Relaxed structures: I-42d CuAlSe2(110) on F-43m ScPtSb(110)

2 cells of CuAlSe2(110) on 3 of ScPtSb(110), with [1-10] along [1-1-2]; the film is strained by −0.3% and −1.5% in the plane and +0.7% along its normal. The learned potential PET-MAD placed the film on the substrate, for up to three pairs of terminations. DFT then relaxed up to 6 Å on each side of the interface, with the rest of the substrate held and the rest of the film rigid, and the same atoms of each slab alone.

The interface (24 Al, 24 Cu, 30 Pt, 30 Sb, 30 Sc and 48 Se atoms), relaxed in r2SCAN+rVV10:
186
Lattice="4.482 6.3384 0 -8.9639 6.3384 0 0 0 60.48" pbc="T T F"
Sb -6.72 6.236 7.818
Sb -2.238 6.236 7.818
Sb 2.244 6.236 7.818
Sc -2.238 3.084 8.098
Sc -6.72 9.422 8.098
Sc -2.238 9.422 8.098
Pt 0.001 1.497 8.181
Pt -4.481 7.836 8.181
Pt 0.001 7.836 8.181
Sb -4.482 3.183 10.25
Sb 0 3.183 10.25
Pt -2.244 4.739 10.247
Pt 2.238 4.739 10.247
Sc -4.481 6.318 10.23
Sc 0.001 6.318 10.23
Sb -4.482 9.521 10.25
Pt -2.244 11.078 10.247
Sc -4.481 12.657 10.23
Pt 0 1.585 12.482
Sc -2.241 3.169 12.482
Sc 2.241 3.169 12.482
Sb -6.723 6.338 12.482
Sb -2.241 6.338 12.482
Sb 2.241 6.338 12.482
Pt -4.482 7.923 12.482
Pt 0 7.923 12.482
Sc -2.241 9.508 12.482
Sc 0 0 14.723
Sb -4.482 3.169 14.723
Sb 0 3.169 14.723
Pt -6.723 4.754 14.723
Pt -2.241 4.754 14.723
Pt 2.241 4.754 14.723
Sc -4.482 6.338 14.723
Sc 0 6.338 14.723
Sb -4.482 9.508 14.723
Pt 0 1.585 16.964
Sc -2.241 3.169 16.964
Sc 2.241 3.169 16.964
Sb -6.723 6.338 16.964
Sb -2.241 6.338 16.964
Sb 2.241 6.338 16.964
Pt -4.482 7.923 16.964
Pt 0 7.923 16.964
Sc -2.241 9.508 16.964
Sc 0 0 19.205
Sb -4.482 3.169 19.205
Sb 0 3.169 19.205
Pt -6.723 4.754 19.205
Pt -2.241 4.754 19.205
Pt 2.241 4.754 19.205
Sc -4.482 6.338 19.205
Sc 0 6.338 19.205
Sb -4.482 9.508 19.205
Pt 0 1.585 21.446
Sc -2.241 3.169 21.446
Sc 2.241 3.169 21.446
Sb -6.723 6.338 21.446
Sb -2.241 6.338 21.446
Sb 2.241 6.338 21.446
Pt -4.482 7.923 21.446
Pt 0 7.923 21.446
Sc -2.241 9.508 21.446
Sb 0.019 3.151 23.701
Pt -2.24 4.743 23.66
Pt 2.237 4.755 23.72
Sc -4.498 6.332 23.669
Sc 0.005 6.307 23.676
Sc 4.471 6.337 23.711
Sb -4.509 9.509 23.671
Sb -0.011 9.497 23.673
Pt -2.254 11.09 23.654
Sc -2.201 3.142 25.861
Sb -6.732 6.338 25.893
Sb -2.287 6.353 25.87
Pt -0.014 7.849 25.894
Pt -4.525 7.933 25.881
Sc -2.31 9.475 25.862
Pt 0.015 1.57 25.971
Sc 2.23 3.183 26.038
Sb 2.256 6.326 26.008
Sb -4.48 3.313 27.794
Pt -2.311 4.818 28.01
Pt -6.66 4.797 28.089
Sb -0.237 3.158 28.248
Pt 2.127 4.771 28.232
Sc -0.117 6.364 28.227
Sc -4.548 6.469 28.189
Sb -4.375 9.471 28.214
Sc -8.789 6.331 28.323
Cu -3.427 8.014 30.22
Al -5.701 4.602 30.311
Se -3.303 5.531 30.393
Se -0.866 8.288 30.364
Cu -0.64 1.752 30.451
Al 1.502 4.079 30.501
Se 3.41 5.656 30.557
Se -7.154 8.046 30.558
Cu -2.175 4.641 32.328
Se 0.193 5.097 32.292
Al 0.306 7.495 32.315
Cu -4.378 10.867 32.347
Se -2.016 2.216 32.402
Se -6.507 5.044 32.547
Se -4.215 8.456 32.52
Al -6.367 7.41 32.652
Cu 1.295 4.45 34.349
Se -0.77 8.277 34.338
Al -0.913 1.308 34.369
Se 1.354 2.05 34.439
Se -3.131 5.247 34.437
Se 3.555 5.257 34.422
Al -3.057 7.632 34.426
Cu -5.329 4.313 34.496
Se -1.989 2.041 36.383
Al -2.006 4.426 36.39
Se -6.475 5.203 36.401
Se 0.248 5.203 36.401
Cu -6.495 7.599 36.388
Cu 0.228 7.599 36.388
Se -4.23 8.38 36.383
Al -4.247 10.765 36.39
Cu -0.892 1.264 38.374
Se 1.374 2.042 38.385
Al -5.367 4.426 38.377
Al 1.356 4.426 38.377
Se -3.113 5.205 38.366
Se 3.61 5.205 38.366
Cu -3.133 7.603 38.374
Se -0.867 8.38 38.385
Se -1.993 2.034 40.371
Cu -2.013 4.43 40.358
Se -6.47 5.21 40.353
Se 0.252 5.21 40.353
Al -6.488 7.596 40.36
Al 0.235 7.596 40.36
Se -4.234 8.372 40.371
Cu -4.254 10.769 40.358
Al -0.885 1.257 42.346
Se 1.369 2.035 42.336
Cu -5.374 4.433 42.344
Cu 1.349 4.433 42.344
Al -3.126 7.596 42.346
Se -0.872 8.374 42.336
Se -3.108 5.211 42.355
Se 3.615 5.211 42.355
Se -1.989 2.041 44.322
Al -2.006 4.426 44.33
Se -6.475 5.203 44.341
Se 0.248 5.203 44.341
Cu -6.495 7.599 44.328
Cu 0.228 7.599 44.328
Se -4.23 8.38 44.322
Al -4.247 10.765 44.33
Cu -0.892 1.264 46.314
Se 1.374 2.042 46.325
Al -5.367 4.426 46.316
Al 1.356 4.426 46.316
Se -3.113 5.205 46.306
Se 3.61 5.205 46.306
Cu -3.133 7.603 46.314
Se -0.867 8.38 46.325
Se -1.983 2.022 48.294
Cu -2.032 4.422 48.342
Se -6.487 5.235 48.294
Se 0.236 5.235 48.294
Al -6.487 7.629 48.302
Al 0.236 7.629 48.302
Se -4.224 8.361 48.294
Cu -4.272 10.761 48.342
Se 1.329 2.116 50.219
Se -0.912 8.455 50.219
Al -0.884 1.198 50.284
Se -3.231 5.158 50.29
Se 3.492 5.158 50.29
Al -3.126 7.537 50.284
Cu -5.709 4.574 50.505
Cu 1.014 4.574 50.505
Al -1.491 4.249 51.618
Cu -6.189 7.264 51.624
Cu 0.534 7.264 51.624
Al -3.732 10.587 51.618
Se -1.901 2.012 52.256
Se -4.142 8.35 52.256
Se -6.438 5.219 52.672
Se 0.285 5.219 52.672

The strained slab of I-42d CuAlSe2(110) alone (24 Al, 24 Cu and 48 Se atoms), relaxed in r2SCAN+rVV10:
96
Lattice="4.482 6.3384 0 -8.9639 6.3384 0 0 0 35.84" pbc="T T F"
Se -3.115 5.109 6.59
Se 3.608 5.109 6.59
Se -7.559 8.252 6.999
Se -0.836 8.252 6.999
Cu -0.634 0.822 7.63
Cu -2.875 7.16 7.63
Al -4.896 4.149 7.658
Al 1.827 4.149 7.658
Cu -2.386 4.46 8.753
Cu -4.627 10.799 8.753
Se -2.081 2.003 9.045
Se -6.649 5.051 8.978
Se 0.074 5.051 8.978
Al -6.543 7.433 8.976
Al 0.18 7.433 8.976
Se -4.322 8.342 9.045
Cu -5.447 4.314 10.928
Cu 1.276 4.314 10.928
Al -0.934 1.178 10.972
Se 1.333 1.914 10.973
Se -3.175 5.12 10.97
Se 3.548 5.12 10.969
Al -3.175 7.517 10.972
Se -0.907 8.253 10.973
Se -2.039 1.932 12.949
Se -4.28 8.27 12.949
Al -2.057 4.317 12.956
Se -6.525 5.093 12.967
Se 0.198 5.093 12.967
Cu -6.546 7.49 12.954
Cu 0.177 7.49 12.954
Al -4.298 10.655 12.956
Cu -0.942 1.155 14.94
Al -5.418 4.317 14.943
Al 1.305 4.317 14.943
Se -3.163 5.095 14.933
Se 3.56 5.095 14.933
Cu -3.183 7.493 14.94
Se 1.324 1.932 14.951
Se -0.917 8.271 14.951
Se -2.043 1.924 16.937
Cu -2.064 4.321 16.924
Se -6.521 5.101 16.919
Se 0.202 5.101 16.919
Al -6.538 7.486 16.926
Al 0.184 7.486 16.926
Se -4.284 8.262 16.937
Cu -4.305 10.659 16.924
Al -0.935 1.148 18.913
Se 1.319 1.926 18.903
Cu -5.424 4.324 18.91
Cu 1.299 4.324 18.91
Se -3.158 5.101 18.921
Se 3.565 5.101 18.921
Al -3.177 7.486 18.913
Se -0.922 8.264 18.903
Se -2.039 1.932 20.889
Al -2.057 4.317 20.896
Se -6.525 5.093 20.907
Se 0.198 5.093 20.907
Cu -6.546 7.49 20.894
Cu 0.177 7.49 20.894
Se -4.28 8.27 20.889
Al -4.298 10.655 20.896
Cu -0.942 1.155 22.88
Se 1.324 1.932 22.891
Al -5.418 4.317 22.883
Al 1.305 4.317 22.883
Se -3.163 5.095 22.873
Se 3.56 5.095 22.873
Cu -3.183 7.493 22.88
Se -0.917 8.271 22.891
Se -2.033 1.913 24.861
Cu -2.082 4.313 24.908
Se -6.538 5.126 24.861
Se 0.185 5.126 24.861
Al -6.537 7.519 24.869
Al 0.185 7.519 24.869
Se -4.274 8.252 24.861
Cu -4.323 10.652 24.908
Se 1.279 2.007 26.786
Se -0.962 8.345 26.786
Al -0.935 1.089 26.851
Se -3.281 5.049 26.856
Se 3.442 5.049 26.856
Al -3.176 7.427 26.851
Cu -5.759 4.464 27.072
Cu 0.964 4.464 27.072
Al -1.542 4.139 28.185
Cu -6.239 7.155 28.19
Cu 0.484 7.155 28.19
Al -3.783 10.478 28.185
Se -1.951 1.902 28.822
Se -4.192 8.241 28.822
Se -6.488 5.11 29.238
Se 0.235 5.11 29.238
